Relaxed point defects in Cu2ZnGeSe4 (I-42m)

Each is one defect in a periodic cell, named by the atoms that it adds and removes. Nearby atoms may have rearranged, and its site needn't be the most stable one. Unless it was free, the lattice is the bulk crystal's, which may come from another functional.

One Cu vacancy (Cu31Ge16Se64Zn16, charge -1), relaxed in r2SCAN:
127
Lattice="11.1591 11.1591 0 -11.1591 11.1591 0 0 11.1591 11.1881" pbc="T T T"
Ge 2.771 2.834 0.021
Zn 5.573 5.586 -0.001
Ge -2.781 8.364 0.015
Ge 2.782 8.366 0
Zn -5.592 11.172 0.007
Zn 5.582 11.161 0.003
Ge 8.374 13.923 0.014
Zn 5.582 16.739 0.008
Ge 2.767 19.559 0.013
Zn 0.042 5.515 0.058
Zn 11.108 11.235 0.051
Se -4.167 9.734 1.444
Se 1.408 9.727 1.447
Se -7.025 12.58 1.44
Se -1.433 12.581 1.441
Se 4.15 12.584 1.446
Se -4.169 15.314 1.449
Se 1.415 15.316 1.445
Se 7.004 15.32 1.441
Se -1.428 18.168 1.441
Se 4.143 18.17 1.439
Se 1.356 4.031 1.501
Se -1.434 6.975 1.452
Se 4.133 6.989 1.45
Se 7.004 9.74 1.455
Se 9.769 12.702 1.483
Se 1.409 20.927 1.457
Cu 2.73 5.528 2.739
Cu 8.421 11.202 2.739
Cu -0.007 8.349 2.803
Cu 5.572 8.367 2.791
Cu -2.794 11.158 2.8
Cu 2.788 11.154 2.795
Cu -5.598 13.95 2.799
Cu 5.592 13.95 2.801
Cu -0.005 13.95 2.8
Cu -2.791 16.744 2.794
Cu 2.792 16.742 2.799
Cu -0.003 19.548 2.8
Cu 5.572 19.533 2.808
Cu 8.41 16.686 2.861
Cu 2.741 22.381 2.862
Se 1.373 12.525 4.149
Se 6.976 12.526 4.14
Se 9.922 15.32 4.095
Se -6.97 15.368 4.144
Se -4.213 18.104 4.15
Se 1.37 18.11 4.146
Se 6.956 18.096 4.142
Se 4.207 20.965 4.147
Se 1.253 23.738 4.113
Se 1.373 6.931 4.155
Se -1.362 9.788 4.15
Se 4.217 9.79 4.154
Se -4.211 12.529 4.151
Se -1.365 15.374 4.153
Se 4.221 15.371 4.154
Se -1.366 20.965 4.158
Zn 8.437 14 5.538
Zn 2.722 25.069 5.547
Zn 2.778 8.362 5.587
Ge -5.591 11.173 5.595
Ge -0.004 11.168 5.595
Ge 5.59 11.181 5.58
Zn -2.793 13.953 5.597
Zn 2.792 13.956 5.597
Ge -5.595 16.732 5.579
Ge 0.001 16.75 5.595
Ge 5.587 16.747 5.597
Ge 11.12 16.732 5.575
Zn -2.785 19.54 5.586
Zn 2.792 19.538 5.595
Zn 8.364 19.529 5.594
Ge 0.032 22.342 5.581
Se 1.365 9.798 7.036
Se -1.373 12.53 7.044
Se 4.208 12.524 7.037
Se -4.227 15.372 7.034
Se 1.355 15.369 7.041
Se 6.955 15.361 7.019
Se -6.952 18.101 7.035
Se -1.382 18.099 7.039
Se 4.205 18.102 7.04
Se 9.784 18.12 7.044
Se -4.226 20.95 7.033
Se 1.357 20.935 7.043
Se 6.936 20.958 7.036
Se -1.377 23.671 7.029
Se 4.187 23.693 7.026
Se 1.353 26.544 7.026
Cu -0.001 8.386 8.398
Cu 2.789 11.168 8.4
Cu -0.003 13.952 8.414
Cu -2.8 16.735 8.4
Cu 2.785 16.738 8.402
Cu 8.365 16.741 8.387
Cu -5.584 19.528 8.391
Cu -0.004 19.514 8.401
Cu 5.578 19.532 8.393
Cu -2.79 22.312 8.39
Cu 2.782 22.32 8.389
Cu 8.366 22.325 8.402
Cu -5.57 25.108 8.384
Cu -0.005 25.109 8.369
Cu 5.56 25.114 8.383
Cu 2.775 27.906 8.387
Se 4.173 15.314 9.741
Se 7.009 18.165 9.749
Se -7 20.893 9.746
Se -1.42 20.887 9.746
Se 4.155 20.893 9.748
Se -4.15 23.735 9.746
Se 1.419 23.742 9.743
Se 6.983 23.742 9.739
Se -1.416 26.472 9.737
Se 4.152 26.484 9.743
Se 1.423 29.329 9.75
Se 1.436 12.586 9.76
Se -1.434 15.314 9.757
Se 1.412 18.14 9.766
Se -4.155 18.164 9.751
Se 9.75 20.914 9.757
Ge 8.371 19.55 11.186
Zn -0.002 22.318 11.187
Ge -2.794 25.121 11.184
Ge 2.787 25.114 11.185
Zn -0.005 27.904 11.185
